Relaxed crystal structures

Ca3Ti2Si3O12 (Ia-3d), relaxed in r2SCAN:
{"group": "Ia-3d", "cell": {"a": 12.155}, "sites": [["Ca", "24c", 0.125, 0, 0.25], ["Ti", "16a", 0, 0, 0], ["Si", "24d", 0.375, 0, 0.25], ["O", "96h", 0.0403, 0.0483, 0.6564]]}
